Relaxed crystal structures

Mo2CoAs3 (Immm), relaxed in r2SCAN+rVV10:
{"group": "Immm", "cell": {"a": 3.358, "b": 3.394, "c": 15.622}, "sites": [["Mo", "4i", 0, 0, 0.3678], ["Co", "2b", 0, 0.5, 0.5], ["As", "2d", 0.5, 0, 0.5], ["As", "4i", 0, 0, 0.1971]]}

Mo2CoAs3 (Pnma), relaxed in r2SCAN+rVV10:
{"group": "Pnma", "cell": {"a": 17.303, "b": 3.391, "c": 6.265}, "sites": [["Co", "4c", 0.0036, 0.25, 0.2132], ["Mo", "4c", 0.3402, 0.25, 0.1911], ["Mo", "4c", 0.666, 0.25, 0.1847], ["As", "4c", 0.059, 0.25, 0.5854], ["As", "4c", 0.4109, 0.25, 0.573], ["As", "4c", 0.7304, 0.25, 0.5688]]}

Mo2CoAs3 (Pnma), relaxed in r2SCAN+rVV10:
{"group": "Pnma", "cell": {"a": 5.805, "b": 3.373, "c": 18.798}, "sites": [["Co", "4c", 0.015, 0.25, 0.0653], ["Mo", "4c", 0.012, 0.25, 0.397], ["Mo", "4c", 0.0073, 0.25, 0.7292], ["As", "4c", 0.1898, 0.25, 0.1887], ["As", "4c", 0.2146, 0.25, 0.5219], ["As", "4c", 0.18, 0.25, 0.8624]]}

Mo2CoAs3 (C2/m), relaxed in r2SCAN+rVV10:
{"group": "C2/m", "cell": {"a": 13.501, "b": 3.436, "c": 9.891, "beta": 123.56}, "sites": [["Mo", "4i", 0.7538, 0, 0.1293], ["Mo", "4i", 0.3547, 0, 0.63], ["Co", "4i", 0.9449, 0, 0.0946], ["As", "4i", 0.8692, 0, 0.4502], ["As", "4i", 0.4171, 0, 0.2165], ["As", "4i", 0.1356, 0, 0.1728]]}

Mo2As3 (C2/m), no spin, relaxed in r2SCAN+rVV10:
{"group": "C2/m", "cell": {"a": 14.327, "b": 3.238, "c": 9.968, "beta": 126.93}, "sites": [["Mo", "4i", 0.7666, 0, 0.1269], ["Mo", "4i", 0.3487, 0, 0.5839], ["As", "4i", 0.9004, 0, 0.4409], ["As", "4i", 0.419, 0, 0.1757], ["As", "4i", 0.1789, 0, 0.2461]]}

Mo2CoAs3 (P63/mmc), relaxed in r2SCAN+rVV10:
{"group": "P6_3/mmc", "cell": {"a": 3.399, "c": 18.173}, "sites": [["Co", "2a", 0, 0, 0], ["Mo", "4e", 0, 0, 0.1591], ["As", "2c", "1/3", "2/3", 0.25], ["As", "4f", "1/3", "2/3", 0.0701]]}

Mo2CoAs3 (P63/mmc), relaxed in r2SCAN+rVV10:
{"group": "P6_3/mmc", "cell": {"a": 3.399, "c": 36.372}, "sites": [["Mo", "2a", 0, 0, 0], ["Mo", "2b", 0, 0, 0.25], ["Mo", "4e", 0, 0, 0.0905], ["Co", "4e", 0, 0, 0.1701], ["As", "4f", "1/3", "2/3", 0.0454], ["As", "4f", "1/3", "2/3", 0.1352], ["As", "4f", "1/3", "2/3", 0.7052]]}

Mo2CoAs3 (R-3m), relaxed in r2SCAN+rVV10:
{"group": "R-3m", "cell": {"a": 3.409, "c": 27.363}, "sites": [["Co", "3a", 0, 0, 0], ["Mo", "6c", 0, 0, 0.1048], ["As", "3b", 0, 0, 0.5], ["As", "6c", 0, 0, 0.3801]]}

Mo2CoAs3 (P-6m2), relaxed in r2SCAN+rVV10:
{"group": "P-6m2", "cell": {"a": 3.398, "c": 18.181}, "sites": [["Mo", "1a", 0, 0, 0], ["Mo", "1b", 0, 0, 0.5], ["Mo", "2g", 0, 0, 0.3188], ["Co", "2g", 0, 0, 0.1597], ["As", "2h", "1/3", "2/3", 0.0894], ["As", "2i", "2/3", "1/3", 0.2297], ["As", "2i", "2/3", "1/3", 0.4098]]}

Mo2CoAs3 (R-3c), relaxed in r2SCAN+rVV10:
{"group": "R-3c", "cell": {"a": 5.906, "c": 37.298}, "sites": [["Mo", "6b", 0, 0, 0], ["Mo", "6a", 0, 0, 0.25], ["Mo", "12c", 0, 0, 0.0838], ["Co", "12c", 0, 0, 0.1675], ["As", "36f", 0.3398, -0.0018, 0.0401]]}
